Relaxed surfaces of CsPaO3 (P63/mmc)

Miller indices refer to the conventional cell with roughly a = 6.3 Å, c = 15.9 Å. A slab's termination, or an adsorbate's site, needn't be the most stable one. Unless it was free, the lattice is the bulk crystal's, which may come from another functional.

A (11-22) slab (24 Cs, 72 O and 24 Pa atoms), relaxed in r2SCAN:
120
Lattice="11.2074 0 0 0 16.9386 0 0 0 30.3279" pbc="T T F"
O 1.003 15.671 8.263
Pa 11.123 14.493 9.269
O 8.264 1.583 9.47
O 8.519 10.155 9.514
O 9.366 15.675 9.687
O 7.718 7.157 9.811
Cs 3.705 15.837 9.786
Cs 1.944 7.091 9.887
Pa 9.347 8.111 10.061
O 10.409 12.797 10.054
Pa 7.505 16.695 10.052
Cs 0.052 1.309 10.488
O 10.858 9.515 10.501
O 4.711 12.76 10.502
O 5.954 1.3 10.583
O 0.875 4.198 10.567
Cs 5.672 9.428 10.611
O 1.023 14.873 11.017
O 6.559 15.203 11.007
O 10.361 6.561 11.197
Pa 9.305 11.089 11.197
Pa 7.447 2.667 11.291
O 4.432 6.367 11.388
Cs 1.983 11.62 11.4
Cs 3.604 3.376 11.487
O 9.213 3.502 11.739
O 7.508 12.098 11.742
O 8.146 0.688 11.869
O 8.652 9.12 11.884
Pa 5.619 13.221 12.146
Pa 11.182 4.772 12.215
O 2.61 0.408 12.416
O 2.971 8.939 12.45
O 3.727 14.472 12.658
O 1.778 5.908 12.764
Cs 7.418 6.394 12.818
Cs 9.32 14.775 12.842
O 6.522 3.022 13.112
Pa 3.708 6.879 13.15
O 10.316 11.524 13.063
Pa 1.877 15.381 13.059
O 4.681 11.513 13.199
O 0.917 2.941 13.262
Cs 0.002 8.381 13.63
O 0.361 16.792 13.629
O 5.247 8.454 13.694
Cs 5.576 16.871 13.664
O 6.502 13.818 14.039
O 10.227 5.241 14.094
Pa 3.731 9.889 14.248
O 0.912 13.761 14.192
Pa 1.866 1.397 14.298
O 4.737 5.201 14.343
Cs 7.468 10.441 14.475
Cs 9.343 1.974 14.554
O 1.806 10.931 14.632
O 3.781 2.395 14.717
O 2.964 7.912 14.9
O 2.629 16.412 14.891
Pa 11.197 11.998 15.085
Pa 5.594 3.523 15.243
O 8.567 7.608 15.428
O 8.233 16.047 15.437
O 9.384 13.125 15.611
O 7.41 4.59 15.696
Cs 3.739 13.547 15.773
Cs 1.864 5.08 15.853
O 10.341 10.32 15.985
Pa 7.469 14.124 16.03
O 6.516 1.76 16.136
Pa 9.334 5.632 16.08
O 4.623 10.279 16.234
O 0.898 1.703 16.289
O 10.851 7.067 16.634
Cs 5.606 7.139 16.698
Cs 11.18 15.588 16.664
O 5.964 15.667 16.699
O 10.284 4.008 17.129
O 6.52 12.58 17.066
Pa 9.311 8.642 17.178
O 0.918 12.498 17.216
Pa 7.481 0.14 17.269
O 4.712 3.997 17.265
Cs 3.716 0.745 17.486
Cs 1.814 9.127 17.51
O 7.382 9.612 17.564
O 9.331 1.049 17.67
O 8.575 6.581 17.878
O 8.214 15.113 17.912
Pa 5.578 10.749 18.113
Pa 0.015 2.299 18.182
O 3.049 6.401 18.444
O 2.542 14.833 18.459
O 1.905 3.423 18.586
O 3.609 12.019 18.589
Cs 9.207 12.145 18.841
Cs 7.587 3.901 18.928
O 10.036 9.153 18.94
Pa 1.843 12.854 19.037
Pa 3.701 4.431 19.13
O 4.758 8.96 19.131
O 0.955 0.317 19.321
O 6.627 0.648 19.311
Cs 0.068 6.093 19.717
O 0.351 14.22 19.745
O 10.315 2.76 19.826
O 5.255 6.005 19.827
O 6.479 11.322 19.761
Cs 5.655 14.211 19.84
O 4.805 2.724 20.274
Pa 3.743 7.41 20.267
Pa 1.902 15.765 20.276
Cs 7.548 8.43 20.44
O 2.114 8.364 20.517
Cs 9.309 16.623 20.542
O 3.762 16.785 20.641
O 2.915 5.365 20.814
O 2.66 13.938 20.857
Pa 5.519 1.028 21.058
O 6.607 16.788 22.065
